Relaxed surfaces of BaSrTi2O6 (I4mm)

Miller indices refer to the conventional cell with roughly a = 5.6 Å, c = 8.2 Å. A slab's termination, or an adsorbate's site, needn't be the most stable one. Unless it was free, the lattice is the bulk crystal's, which may come from another functional.

A (100) slab (6 Ba, 36 O, 6 Sr and 12 Ti atoms), relaxed in r2SCAN with the first 24 atoms held:
60
Lattice="5.5742 0 0 0 8.0206 0 0 0 32.5353" pbc="T T F"
O 1.387 2.097 13.474
O 4.187 2.097 13.474
O 1.4 6.107 13.487
O 4.174 6.107 13.487
O 0 0.117 14.874
Ti 0 1.964 14.874
Ba 2.787 4.028 14.874
O 0 4.128 14.874
Ti 0 5.975 14.874
Sr 2.787 7.993 14.874
O 1.387 2.097 16.274
O 4.187 2.097 16.274
O 1.4 6.107 16.261
O 4.174 6.107 16.261
Ba 0 0.017 17.661
O 2.787 0.117 17.661
Ti 2.787 1.964 17.661
Sr 0 3.983 17.661
O 2.787 4.128 17.661
Ti 2.787 5.975 17.661
O 1.387 2.097 19.048
O 4.187 2.097 19.048
O 1.4 6.107 19.061
O 4.174 6.107 19.061
O 1.572 1.948 8.194
O 4.028 6.189 8.201
Ba 2.79 4.063 9.114
Sr 2.813 0.052 9.345
O 5.561 0.08 9.346
O 0.016 4.09 9.256
Ti 0.27 2.023 9.353
Ti 5.326 6.065 9.361
O 1.587 6.122 10.542
O 4.014 2.089 10.562
O 1.283 2.128 10.843
O 4.311 6.018 10.853
Ba 0.015 0.029 12.107
O 2.798 0.119 12.073
Ti 2.843 1.981 12.082
Sr 5.558 4.005 12.086
O 2.766 4.118 12.074
Ti 2.736 5.961 12.076
Ba 2.772 4.039 20.429
Sr 2.803 8.015 20.449
O 0.021 0.108 20.462
Ti 0.051 1.951 20.459
O 5.563 4.13 20.463
Ti 5.519 5.991 20.453
O 4.051 2.007 21.682
O 1.504 6.138 21.693
O 1.2 2.112 21.993
O 4.347 6.099 21.974
Ti 3.036 2.055 23.174
O 2.8 4.09 23.19
Sr 5.548 4.062 23.19
Ti 2.517 6.033 23.183
O 2.771 0.079 23.28
Ba 5.572 0.052 23.421
O 4.333 2.179 24.334
O 1.215 5.958 24.342
